Relaxed surfaces of Ir8WTl (Cmcm)

Miller indices refer to the conventional cell with roughly a = 3.9 Å, b = 86.4 Å, c = 3.9 Å. A slab's termination, or an adsorbate's site, needn't be the most stable one. Unless it was free, the lattice is the bulk crystal's, which may come from another functional.

A (010) slab (32 Ir, 4 Tl and 4 W atoms), relaxed in r2SCAN:
40
Lattice="3.8637 0 0 0 3.8645 0 0 0 55.4226" pbc="T T F"
Tl 0 0.966 7.605
Tl 1.932 2.898 9.323
Ir 1.932 0.966 11.448
Ir 0 2.898 11.446
Ir 0 0.966 13.248
W 1.932 2.898 13.259
Ir 1.932 0.966 15.182
Ir 0 2.898 15.169
Ir 0 0.966 17.12
Ir 1.932 2.898 17.177
Ir 1.932 0.966 18.986
Ir 0 2.898 19.058
Ir 0 0.966 21.002
Ir 1.932 2.898 21
W 1.932 0.966 22.898
Ir 0 2.898 22.899
Ir 0 0.966 24.79
Ir 1.932 2.898 24.801
Ir 0 2.898 26.737
Ir 1.932 0.966 26.81
Ir 1.932 2.898 28.612
Ir 0 0.966 28.685
Ir 1.932 0.966 30.622
Ir 0 2.898 30.633
Ir 0 0.966 32.523
W 1.932 2.898 32.525
Ir 1.932 0.966 34.423
Ir 0 2.898 34.421
Ir 0 0.966 36.365
Ir 1.932 2.898 36.437
Ir 1.932 0.966 38.245
Ir 0 2.898 38.303
Ir 1.932 2.898 40.24
Ir 0 0.966 40.253
W 1.932 0.966 42.164
Ir 0 2.898 42.174
Ir 0 0.966 43.976
Ir 1.932 2.898 43.975
Tl 1.932 0.966 46.099
Tl 0 2.898 47.818

A (191) slab (128 Ir, 16 Tl and 16 W atoms), relaxed in r2SCAN:
160
Lattice="5.4647 0 0 -1.3681 43.9105 0 0 0 24.993" pbc="T T F"
Tl 2.049 30.284 5.626
Ir 0.691 35.367 6.828
Ir 3.386 35.354 6.842
Ir -0.652 41.187 7.331
Ir 2.008 41.19 7.337
Ir -0.681 33.187 7.459
W 2.035 33.286 7.496
Ir 2.06 3.134 7.794
Ir 4.765 3.165 7.808
Tl -0.694 28.582 7.778
Ir 0.671 39.019 7.895
Ir 0.668 31.037 8.029
Ir 3.416 31.046 8.026
Ir 3.414 39.028 7.977
Ir 0.683 9.051 8.212
W 3.414 9.033 8.27
Ir 0.703 0.99 8.449
Ir 3.392 0.989 8.454
Ir 2.036 36.856 8.505
Ir -0.687 36.824 8.605
Tl 2.049 23.145 8.749
Ir 2.04 14.929 8.777
Ir 4.788 14.963 8.776
Tl -0.681 25.354 8.842
Ir 2.024 6.905 8.868
Ir 4.806 6.907 8.866
W 0.676 42.677 8.996
Ir 0.667 20.743 9.103
Ir 3.437 20.751 9.113
Ir 3.415 42.67 9.055
Tl 2.041 28.004 9.24
Ir 0.675 34.504 9.333
Ir 3.411 34.499 9.346
Ir 0.685 4.644 9.41
Ir 0.683 12.778 9.403
Ir 3.415 12.846 9.389
Ir 3.414 4.689 9.518
Ir -0.694 40.425 9.848
Ir 2.048 40.416 9.848
Ir 2.056 10.547 9.894
Ir 4.781 10.53 9.919
Ir 4.782 18.616 9.927
W 2.05 18.783 9.921
W -0.691 32.174 9.939
Ir 2.041 32.245 9.953
Ir 2.045 2.432 10.28
Ir 4.781 2.385 10.295
Ir 0.697 16.468 10.458
Ir 3.408 16.468 10.457
Ir 3.401 38.102 10.494
Ir 0.673 38.162 10.517
W 0.682 8.277 10.659
Ir 3.412 8.284 10.669
Ir 0.677 30.092 10.701
Ir 3.405 30.094 10.698
Tl -0.678 22.534 10.946
Ir 0.675 0.098 10.986
Ir 3.415 0.098 10.985
Ir 4.785 14.127 11.247
Ir 2.04 35.909 11.199
Ir -0.693 35.989 11.227
Ir 2.048 14.189 11.276
Tl 2.047 25.202 11.334
Ir 2.045 6.048 11.461
Ir 4.789 6.053 11.454
Tl -0.693 27.489 11.458
W 3.409 41.836 11.597
Ir 0.699 20.022 11.687
Ir 3.405 20.023 11.686
Ir 0.68 41.825 11.664
Ir 0.675 11.943 11.944
Ir 3.422 11.875 11.911
Ir 0.668 33.663 11.86
Ir 3.411 33.655 11.865
Ir 3.411 3.752 12.128
Ir 0.683 3.802 12.151
Ir 2.054 17.828 12.416
W 4.781 17.934 12.432
Ir -0.69 39.624 12.415
Ir 2.05 39.627 12.411
Ir 2.049 9.642 12.578
Ir 4.774 9.639 12.582
W 2.043 31.332 12.561
Ir -0.695 31.438 12.577
Ir 2.045 1.553 12.842
Ir 4.781 1.603 12.865
Ir 0.684 37.323 13.049
Ir 0.691 15.603 13.133
Ir 3.413 15.611 13.128
Ir 3.402 37.392 13.082
Ir 0.679 7.441 13.329
Ir 0.66 29.244 13.306
Ir 3.419 29.243 13.307
W 3.415 7.43 13.396
Tl 2.052 21.777 13.535
Ir -0.686 43.218 13.532
Ir 2.035 43.213 13.539
Tl -0.688 24.064 13.659
Ir -0.689 35.077 13.717
Ir 2.039 35.139 13.746
Ir 2.052 13.277 13.766
Ir 4.784 13.357 13.794
Ir 2.052 5.257 14.007
Ir 4.777 5.258 14.008
Tl 2.037 26.732 14.047
Ir 0.682 19.174 14.292
Ir 3.419 19.172 14.295
W 0.677 40.989 14.334
Ir 3.412 40.982 14.324
Ir 0.686 11.104 14.476
Ir 3.423 11.164 14.499
Ir 0.662 32.798 14.535
Ir 3.416 32.798 14.536
Ir 0.682 2.924 14.713
Ir 3.411 2.971 14.698
Ir 4.783 17.021 15.04
Ir 2.053 8.841 15.145
Ir 4.776 8.851 15.145
W 2.051 17.093 15.054
W -0.691 30.483 15.072
Ir 2.042 30.65 15.066
Ir -0.696 38.719 15.099
Ir 2.043 38.737 15.074
Ir 4.778 0.667 15.475
Ir 2.042 0.711 15.583
Ir 3.413 14.768 15.647
Ir 3.409 36.42 15.604
Ir 0.676 36.488 15.59
Ir 0.684 14.763 15.66
Tl 4.783 21.262 15.753
Ir 3.409 6.596 15.938
Ir 0.693 28.523 15.89
Ir 3.387 28.516 15.88
W 0.684 6.589 15.997
Ir -0.665 42.362 16.125
Ir 2.018 42.36 16.127
Tl 2.04 23.912 16.151
Tl -0.69 26.121 16.244
Ir -0.681 34.337 16.216
Ir 2.036 34.303 16.217
Ir 2.046 12.443 16.388
Ir 2.024 4.366 16.544
Ir 4.801 4.367 16.539
Ir 4.788 12.41 16.488
W 3.41 40.234 16.723
Ir 0.676 40.215 16.781
Ir 3.41 10.238 17.016
Ir 0.692 18.23 16.964
Ir 3.408 18.22 16.967
Ir 0.688 10.247 17.098
Ir 0.668 2.222 17.199
Ir 3.427 2.191 17.185
Tl 2.054 20.684 17.215
W 4.788 15.98 17.497
Ir 2.04 16.08 17.534
Ir 2.012 8.08 17.662
Ir 4.816 8.077 17.656
Ir 0.669 13.899 18.165
Ir 3.438 13.912 18.151
Tl 4.775 18.983 19.367

A (171) slab (128 Ir, 16 Tl and 16 W atoms), relaxed in r2SCAN with the first 68 atoms held:
160
Lattice="5.4647 0 0 -1.3681 43.9105 0 0 0 26.9969" pbc="T T F"
Tl 2.049 18.727 11.511
Ir 2.049 6.697 11.626
Ir 4.781 6.699 11.627
Ir 0.683 12.677 11.561
Ir 3.415 12.666 11.558
Ir 0.683 0.732 11.695
Ir 3.416 0.802 11.711
W 0.682 38.766 11.783
Ir 3.414 38.767 11.784
Tl 4.781 20.597 11.928
Ir -0.684 32.83 11.859
Ir 2.048 32.884 11.871
Ir 0.682 27.001 11.958
Ir 3.414 27.003 11.958
Ir 0.683 16.315 12.373
Ir 3.415 16.313 12.372
Tl 2.049 22.719 12.402
W 0.683 4.549 12.547
Ir 3.416 4.548 12.547
Ir 4.781 10.431 12.459
Ir 2.049 10.485 12.472
Ir 3.414 42.513 12.62
Ir 0.682 42.584 12.635
Ir -0.684 36.619 12.704
Ir 2.048 36.617 12.704
Tl -0.684 24.588 12.819
Ir 0.682 30.638 12.769
Ir 3.414 30.65 12.772
Ir 2.049 14.246 13.311
W 4.781 14.277 13.318
Ir 3.416 8.296 13.383
Ir 0.683 8.365 13.398
Ir 2.05 2.394 13.466
Ir 4.782 2.405 13.468
Ir -0.684 40.315 13.529
Ir 2.048 40.326 13.531
Ir 0.682 34.424 13.614
Ir 3.414 34.355 13.599
W -0.684 28.443 13.679
Ir 2.049 28.474 13.686
Ir 0.683 12.071 14.225
Ir 3.416 12.082 14.228
Tl 4.781 18.132 14.178
Ir 2.05 6.104 14.293
Ir 4.782 6.102 14.293
Ir 3.416 0.136 14.362
Ir 0.684 0.207 14.377
Ir 2.049 32.235 14.525
Ir -0.684 32.289 14.538
Ir 0.682 38.172 14.45
W 3.414 38.171 14.45
Tl 2.049 20.002 14.595
Ir 0.683 26.408 14.625
Ir 3.415 26.406 14.624
Ir 0.683 15.718 15.039
Ir 3.416 15.72 15.039
Ir 2.05 9.836 15.126
Ir 4.782 9.89 15.138
Tl -0.683 22.124 15.069
Ir 0.684 3.953 15.213
W 3.416 3.954 15.214
Ir 0.682 41.918 15.286
Ir 3.414 41.989 15.302
Ir 3.415 30.043 15.436
Ir 0.683 30.055 15.439
Ir -0.684 36.022 15.37
Ir 2.049 36.024 15.371
Tl 2.049 23.993 15.486
Tl 2.037 16.611 7.327
Ir -0.718 37.726 7.55
Ir 2.085 37.718 7.541
Tl 4.771 15.129 7.583
Tl -0.686 25.433 8.095
Ir 3.405 35.597 8.334
Ir 2.079 41.473 8.347
Ir 2.047 29.705 8.448
Ir 0.689 35.614 8.389
Ir -0.711 41.464 8.353
W -0.689 29.707 8.521
Ir 0.731 13.136 8.993
Ir 3.359 13.14 9
W 3.409 39.38 9.024
Ir 3.402 1.316 9.165
Ir 0.694 1.383 9.204
Ir 0.685 27.663 9.221
Ir 3.41 27.66 9.22
Ir -0.691 33.531 9.24
Ir 0.689 39.35 9.172
Ir 2.051 33.48 9.269
Ir 2.041 11.009 9.836
Ir 0.64 16.899 9.786
Ir 3.447 16.892 9.778
Ir 3.422 43.164 9.792
Ir 4.783 11.057 9.876
Ir 0.684 5.153 10.009
Ir 3.417 31.298 10.036
Ir 0.684 43.099 9.954
W 3.415 5.135 10.07
Ir 0.686 31.279 10.059
Ir -0.674 37.215 10.096
Ir 2.044 37.222 10.096
Tl 2.047 25.197 10.186
W 2.041 14.855 10.487
Ir 2.067 3.043 10.697
Ir 4.781 3.04 10.734
Ir 4.781 14.802 10.709
Ir 0.687 8.904 10.79
Ir 3.408 8.961 10.762
Ir -0.677 40.913 10.916
Ir 2.04 40.908 10.919
Ir -0.683 29.068 10.976
W 2.042 29.079 10.977
Ir 0.681 34.947 10.977
Ir 3.414 35.01 10.991
Ir 0.684 7.71 16.006
Ir 3.416 7.774 16.019
W 2.055 13.642 16.02
Ir 4.781 13.652 16.021
Ir 2.058 1.813 16.078
Ir 4.774 1.807 16.081
Ir 0.69 33.759 16.235
Ir 3.411 33.816 16.207
Ir -0.683 27.918 16.288
Ir -0.683 39.68 16.263
Ir 2.031 39.677 16.3
W 2.057 27.865 16.51
Tl 2.05 17.524 16.811
Ir 2.054 5.498 16.901
Ir 4.771 5.505 16.9
Ir 3.412 11.441 16.938
W 0.683 37.586 16.927
Ir 0.681 11.423 16.961
Ir 3.414 37.568 16.988
Ir 2.045 43.532 17.043
Ir -0.686 31.663 17.121
Ir 0.651 25.828 17.219
Ir 3.457 25.821 17.211
Ir 2.056 31.712 17.16
Ir -0.692 43.467 17.205
Ir 2.047 9.24 17.728
Ir 3.409 3.37 17.825
Ir 4.789 9.189 17.757
Ir 0.688 15.06 17.777
Ir 3.413 15.058 17.776
Ir 3.404 41.337 17.793
Ir 0.695 41.404 17.831
W 0.688 3.341 17.973
Ir 0.739 29.581 17.997
Ir 3.367 29.585 18.004
Ir 2.051 13.016 18.549
W 4.786 13.014 18.476
Ir 4.809 1.257 18.644
Ir 3.408 7.106 18.608
Ir 2.019 1.248 18.65
Ir 0.693 7.123 18.663
Tl 4.783 17.287 18.901
Ir 4.816 4.995 19.447
Tl -0.673 27.592 19.414
Ir 2.013 5.002 19.456
Tl 2.061 26.109 19.67

A (131) slab (128 Ir, 16 Tl and 16 W atoms), relaxed in r2SCAN with the first 59 atoms held:
160
Lattice="5.4647 0 0 -1.367 43.052 0 0 0 25.4171" pbc="T T F"
Tl 4.781 20.574 10.651
Ir 0.683 8.808 10.899
Ir 3.415 8.879 10.905
Tl 2.049 22.738 10.858
Tl -0.684 24.645 11.041
Ir 0.682 38.326 10.977
W 3.414 38.325 10.977
Ir 0.683 12.67 11.268
Ir 3.415 12.658 11.267
Ir 0.682 42.147 11.342
Ir 3.414 42.219 11.349
W -0.684 28.577 11.417
Ir 2.049 28.608 11.42
Ir 0.683 16.38 11.623
Ir 3.415 16.378 11.622
Ir 2.049 2.973 11.713
Ir 4.781 2.962 11.712
Ir 2.049 32.444 11.787
Ir -0.684 32.5 11.792
Ir 2.049 6.743 12.074
Ir 4.781 6.746 12.074
Ir -0.684 36.306 12.156
Ir 2.049 36.309 12.156
Ir 2.049 10.608 12.443
Ir 4.781 10.552 12.438
Ir -0.684 40.09 12.518
Ir 2.049 40.079 12.517
Ir 0.683 26.674 12.607
Ir 3.415 26.672 12.607
Ir 2.049 14.444 12.81
W 4.781 14.475 12.813
Ir 0.683 0.833 12.881
Ir 3.416 0.905 12.888
Ir 0.683 30.394 12.963
Ir 3.415 30.382 12.962
Tl 4.781 18.407 13.189
W 0.683 4.727 13.253
Ir 3.416 4.726 13.253
Ir 0.683 34.173 13.324
Ir 3.415 34.244 13.331
Tl 2.049 20.314 13.371
Ir 3.416 8.548 13.619
Ir 0.683 8.619 13.625
Tl -0.683 22.478 13.578
W 0.683 38.065 13.697
Ir 3.415 38.066 13.697
Tl 2.049 24.385 13.761
Ir 0.683 12.398 13.987
Ir 3.416 12.41 13.988
Ir -0.683 28.348 14.14
W 2.049 28.317 14.137
Ir 3.415 41.887 14.062
Ir 0.683 41.959 14.069
Ir 0.683 16.118 14.342
Ir 3.416 16.12 14.343
Ir 2.05 2.702 14.432
Ir 4.782 2.713 14.433
Ir -0.683 32.184 14.507
Ir 2.049 32.24 14.512
Ir 2.05 14.857 7.441
W 4.778 14.837 7.509
Ir 0.67 1.317 7.598
Ir 3.416 1.389 7.633
Tl 4.778 18.804 7.692
Ir 0.705 30.91 7.669
Ir 3.392 30.906 7.682
Ir 3.417 5.238 7.893
W 0.681 5.229 7.975
Tl 2.055 20.691 7.998
Ir 0.669 34.706 8.029
Ir 3.425 34.775 8.066
Tl -0.669 23.264 8.201
Tl 2.059 25.11 8.23
Ir 3.425 9.035 8.323
Ir 0.666 9.11 8.305
W 0.685 38.577 8.439
Ir 3.418 38.583 8.371
Ir 0.712 12.928 8.578
Ir 3.391 12.924 8.578
Ir 3.417 42.429 8.705
Ir 0.675 42.494 8.677
Ir 0.685 16.601 8.782
Ir 3.412 16.602 8.783
Ir -0.675 28.931 8.765
W 2.043 29.01 8.787
Ir 4.788 3.25 8.91
Ir 2.044 3.252 8.915
Ir 2.053 32.752 8.931
Ir -0.682 32.716 9.082
Ir 2.042 6.999 9.267
Ir 4.793 7.004 9.277
Ir -0.666 36.591 9.354
Ir 2.046 36.594 9.38
Ir 2.051 10.83 9.614
Ir 4.778 10.899 9.669
Ir -0.672 40.37 9.705
Ir 2.047 40.361 9.715
Ir 0.677 26.98 9.816
Ir 3.422 26.985 9.813
W 2.047 14.697 10.036
Ir 4.782 14.715 10.039
Ir 3.416 1.097 10.214
Ir 0.681 1.197 10.202
Ir 0.686 30.658 10.301
Ir 3.413 30.661 10.297
Tl 2.047 18.616 10.436
Ir 0.692 4.994 10.5
W 3.41 4.998 10.479
Ir 3.408 34.421 10.644
Ir 0.68 34.517 10.638
Ir 2.041 6.488 14.741
Ir 4.789 6.489 14.744
Ir -0.679 36.045 14.829
Ir 2.039 36.04 14.818
Ir 2.06 10.287 15.133
Ir 4.779 10.308 15.117
Ir -0.677 39.811 15.178
Ir 2.037 39.818 15.172
Ir 0.673 26.394 15.343
Ir 3.422 26.395 15.341
Ir 4.784 14.142 15.501
Ir 0.677 0.602 15.64
Ir 3.419 0.583 15.749
W 2.056 14.159 15.678
Ir 3.413 30.123 15.747
Ir 0.667 30.12 15.776
Ir 0.682 4.471 15.906
W 3.423 4.437 16.096
Tl 4.774 19.922 16.051
Ir 0.682 33.994 16.057
Tl 2.043 18.177 16.175
Ir 3.408 33.952 16.207
Ir 0.681 8.263 16.336
Tl 2.048 22.378 16.272
Ir 0.677 37.805 16.353
Ir 3.415 8.274 16.508
W 3.418 37.788 16.508
Ir 0.699 12.085 16.622
Ir 3.401 12.081 16.625
Ir 2.05 28.126 16.734
Ir 0.676 41.595 16.701
Tl -0.687 24.129 16.834
W -0.682 28.014 16.785
Ir 3.414 41.619 16.765
Ir 0.666 15.869 16.941
Ir 3.44 15.878 16.933
Ir 2.075 2.45 17.013
Ir 4.759 2.441 17.02
Ir 2.037 31.94 17.093
Ir -0.675 31.974 17.084
Ir 2.08 6.226 17.359
Ir 4.755 6.231 17.365
Ir -0.711 35.804 17.446
Ir 2.079 35.818 17.44
Ir 2.037 10.129 17.713
Ir 4.795 10.096 17.716
Ir -0.723 39.612 17.778
Ir 2.08 39.602 17.774
Ir 0.696 26.293 18
Ir 3.401 26.296 18.003

A (131) slab (128 Ir, 16 Tl and 16 W atoms), relaxed in r2SCAN with the first 62 atoms held:
160
Lattice="5.4647 0 0 -1.367 43.052 0 0 0 25.3381" pbc="T T F"
Ir 0.682 26.932 10.623
Ir 3.414 26.934 10.624
W 2.049 14.735 10.829
Ir 4.781 14.704 10.826
Ir 3.415 1.093 10.897
Ir 0.683 1.165 10.904
Ir 0.682 30.642 10.978
Ir 3.414 30.654 10.979
Tl 2.049 18.667 11.205
Ir 0.683 4.986 11.269
W 3.415 4.987 11.269
Ir 3.414 34.433 11.341
Ir 0.682 34.504 11.347
Tl 4.781 20.574 11.388
Ir 0.683 8.808 11.635
Ir 3.415 8.879 11.642
Tl 2.049 22.738 11.595
Ir 0.682 38.326 11.713
W 3.414 38.325 11.713
Tl -0.684 24.645 11.777
Ir 0.683 12.67 12.004
Ir 3.415 12.658 12.003
Ir 0.682 42.147 12.078
Ir 3.414 42.219 12.085
W -0.684 28.577 12.153
Ir 2.049 28.608 12.156
Ir 2.049 2.973 12.449
Ir 4.781 2.962 12.448
Ir 0.683 16.38 12.359
Ir 3.415 16.378 12.359
Ir 2.049 32.444 12.523
Ir -0.684 32.5 12.528
Ir 2.049 6.743 12.81
Ir 4.781 6.746 12.81
Ir -0.684 36.306 12.892
Ir 2.049 36.309 12.892
Ir 2.049 10.608 13.179
Ir 4.781 10.552 13.174
Ir 0.683 26.674 13.344
Ir 3.415 26.672 13.343
Ir -0.684 40.09 13.254
Ir 2.049 40.079 13.253
Ir 2.049 14.444 13.546
W 4.781 14.475 13.549
Ir 0.683 0.833 13.617
Ir 3.416 0.905 13.624
Ir 0.683 30.394 13.699
Ir 3.415 30.382 13.698
Tl 4.781 18.407 13.925
W 0.683 4.727 13.989
Ir 3.416 4.726 13.989
Tl 2.049 20.314 14.108
Ir 0.683 34.173 14.061
Ir 3.415 34.244 14.067
Tl -0.683 22.478 14.315
Ir 3.416 8.548 14.355
Ir 0.683 8.619 14.362
W 0.683 38.065 14.433
Ir 3.415 38.066 14.433
Tl 2.049 24.385 14.497
Ir 0.683 12.398 14.723
Ir 3.416 12.41 14.724
Ir 2.026 7.246 7.535
Ir 4.809 7.242 7.526
Ir -0.644 36.784 7.631
Ir 2.015 36.789 7.634
Ir 2.056 11.133 7.905
Ir 4.764 11.075 7.878
Ir 0.665 27.2 8.03
Ir 3.428 27.212 8.022
Ir -0.655 40.591 7.966
Ir 2.02 40.579 7.972
Ir 2.049 14.897 8.205
Ir 0.673 1.38 8.325
Ir 3.432 1.427 8.335
W 4.781 14.863 8.27
Tl 4.785 18.81 8.432
Ir 0.7 30.938 8.379
Ir 3.39 30.931 8.389
W 0.68 5.346 8.639
Ir 3.419 5.284 8.642
Ir 0.683 34.773 8.643
Ir 0.686 9.116 8.725
Tl 2.055 20.682 8.718
Ir 3.421 34.8 8.708
Tl 2.058 24.886 8.761
Ir 3.415 9.076 8.926
Tl -0.673 23.14 8.888
W 0.678 38.607 8.903
Ir 3.419 38.587 9.054
Ir 3.423 12.914 9.231
Ir 0.687 42.453 9.189
Ir 0.69 12.916 9.258
W 2.044 28.937 9.26
Ir 3.421 42.402 9.355
Ir 3.426 16.609 9.549
Ir -0.684 28.899 9.516
Ir 4.793 3.258 9.631
Ir 0.676 16.607 9.554
Ir 2.058 3.257 9.659
Ir 2.047 32.764 9.682
Ir -0.676 32.757 9.778
Ir 2.049 7.008 10.144
Ir 4.786 7.014 10.143
Ir -0.689 36.583 10.231
Ir 2.06 36.576 10.236
Ir 2.04 10.78 10.493
Ir 4.782 10.863 10.49
Ir -0.69 40.344 10.583
Ir 2.058 40.355 10.59
Ir 3.418 41.879 14.771
Ir 0.691 41.978 14.768
Ir -0.683 28.321 14.923
W 2.052 28.319 14.907
Ir 2.048 2.701 15.114
Ir 4.777 2.702 15.113
Ir 0.69 16.117 15.093
Ir 3.41 16.12 15.087
Ir -0.684 32.161 15.205
Ir 2.048 32.246 15.194
Ir 2.043 6.449 15.604
Ir 4.771 6.452 15.622
Ir -0.697 36.022 15.699
Ir 2.049 36.034 15.692
Ir 4.775 10.337 15.901
Ir 2.045 10.309 16.037
Ir 2.049 39.798 16.026
Ir -0.703 39.8 16.058
Ir 4.78 14.159 16.193
Ir 0.677 26.422 16.164
Ir 3.42 26.424 16.164
Ir 0.681 0.635 16.327
W 2.056 14.127 16.445
Ir 3.412 0.587 16.518
Ir 0.679 30.127 16.485
Ir 3.415 30.126 16.479
Ir 0.677 4.425 16.617
W 3.419 4.363 16.62
Ir 3.42 33.905 16.739
Ir 0.681 33.971 16.709
Tl 4.763 19.912 16.812
Ir 0.672 8.282 16.926
Ir 3.417 8.326 16.937
Tl 2.023 18.164 16.938
Tl 2.046 22.388 16.993
Ir 0.677 37.808 17.037
W 3.412 37.815 16.971
Ir 0.709 12.137 17.321
Ir 3.397 12.126 17.328
Tl -0.68 24.228 17.294
Ir 0.67 41.616 17.342
Ir 3.434 41.686 17.377
Ir 2.048 28.141 17.51
W -0.681 28.174 17.453
Ir 2.073 2.46 17.718
Ir 4.754 2.461 17.73
Ir 0.669 15.835 17.696
Ir 3.434 15.863 17.676
Ir -0.672 32.025 17.812
Ir 2.045 31.968 17.781

A (110) slab (96 Ir, 12 Tl and 12 W atoms), relaxed in r2SCAN with the first 44 atoms held:
120
Lattice="3.8645 0 0 0 42.9 0 0 0 26.2218" pbc="T T F"
Tl 0.966 24.319 11.132
Ir 2.898 26.486 11.23
W 0.966 28.265 11.31
Ir 2.898 30.219 11.398
Ir 0.966 32.202 11.487
Ir 2.898 34.011 11.569
Ir 0.966 36.022 11.66
W 2.898 37.917 11.745
Ir 0.966 39.818 11.831
Ir 2.898 41.825 11.921
Ir 0.966 0.727 12.003
Ir 2.898 2.734 12.093
W 0.966 4.635 12.179
Ir 2.898 6.53 12.264
Ir 0.966 8.541 12.355
Ir 2.898 10.35 12.436
Ir 0.966 12.333 12.526
W 2.898 14.287 12.614
Ir 0.966 16.066 12.694
Tl 2.898 18.233 12.792
Tl 2.898 22.318 12.976
Ir 0.966 26.397 13.16
Ir 2.898 28.21 13.241
Ir 0.966 30.12 13.327
Ir 2.898 32.059 13.415
Ir 0.966 33.995 13.502
Ir 2.898 35.937 13.59
Ir 0.966 37.831 13.675
Ir 2.898 39.721 13.76
Ir 0.966 41.666 13.848
Ir 2.898 0.712 13.936
Ir 0.966 2.657 14.023
Ir 2.898 4.547 14.109
Ir 0.966 6.441 14.194
Ir 2.898 8.383 14.281
Ir 0.966 10.319 14.369
Ir 2.898 12.258 14.456
Ir 0.966 14.169 14.542
Ir 2.898 15.981 14.624
Tl 0.966 20.06 14.808
Tl 0.966 24.145 14.992
Ir 2.898 26.312 15.09
W 0.966 28.091 15.17
Ir 2.898 30.045 15.258
Tl 2.898 16.871 6.787
Ir 2.898 27.066 7.156
W 0.966 28.607 7.527
Ir 2.898 30.455 7.63
Ir 0.966 32.381 7.706
Ir 2.898 34.252 7.793
Ir 0.966 36.202 7.875
W 2.898 38.102 7.94
Ir 0.966 39.995 8.046
Ir 2.898 41.956 8.145
Ir 0.966 0.938 8.229
Ir 2.898 2.898 8.309
Tl 2.898 24.447 8.26
W 0.966 4.792 8.371
Ir 2.898 6.693 8.478
Ir 0.966 8.641 8.574
Ir 0.966 15.903 8.56
Ir 2.898 10.509 8.655
Ir 0.966 12.434 8.752
W 2.898 14.286 8.811
Ir 0.966 26.635 9.227
Ir 2.898 28.431 9.388
Ir 0.966 30.329 9.482
Ir 2.898 32.271 9.54
Ir 0.966 34.192 9.627
Ir 2.898 36.159 9.701
Ir 0.966 38.015 9.791
Ir 2.898 39.872 9.869
Tl 0.966 18.402 10.006
Ir 0.966 41.846 9.97
Ir 2.898 0.883 10.057
Ir 0.966 2.858 10.136
Ir 2.898 4.714 10.224
Ir 0.966 6.571 10.295
Ir 2.898 8.539 10.409
Ir 0.966 10.463 10.492
Ir 2.898 12.413 10.602
Ir 0.966 14.29 10.677
Ir 2.898 16.102 10.675
Ir 0.966 32.03 15.347
Ir 2.898 33.862 15.433
Ir 0.966 35.842 15.51
W 2.898 37.741 15.745
Ir 0.966 39.653 15.679
Ir 2.898 41.637 15.785
Ir 0.966 0.566 15.867
Ir 2.898 2.553 15.941
Ir 2.898 6.363 16.115
W 0.966 4.45 16.176
Ir 0.966 8.342 16.221
Ir 2.898 10.17 16.3
Ir 0.966 12.131 16.36
W 2.898 14.067 16.569
Ir 0.966 15.882 16.564
Tl 2.898 18.071 16.861
Ir 0.966 26.19 16.983
Ir 2.898 28.077 17.013
Ir 0.966 30.009 17.058
Ir 2.898 31.904 17.153
Ir 0.966 33.818 17.244
Ir 2.898 35.71 17.333
Ir 0.966 37.665 17.446
Ir 2.898 39.619 17.507
Ir 0.966 41.509 17.59
Ir 2.898 0.532 17.677
Ir 0.966 2.419 17.764
Ir 2.898 4.373 17.877
Ir 0.966 6.328 17.944
Ir 2.898 8.215 18.028
Ir 0.966 10.135 18.113
Ir 2.898 12.021 18.179
Ir 0.966 13.912 18.321
Tl 2.898 24.799 18.387
Ir 2.898 15.783 18.478
Tl 0.966 28.13 19.227
Tl 0.966 16.243 20.383
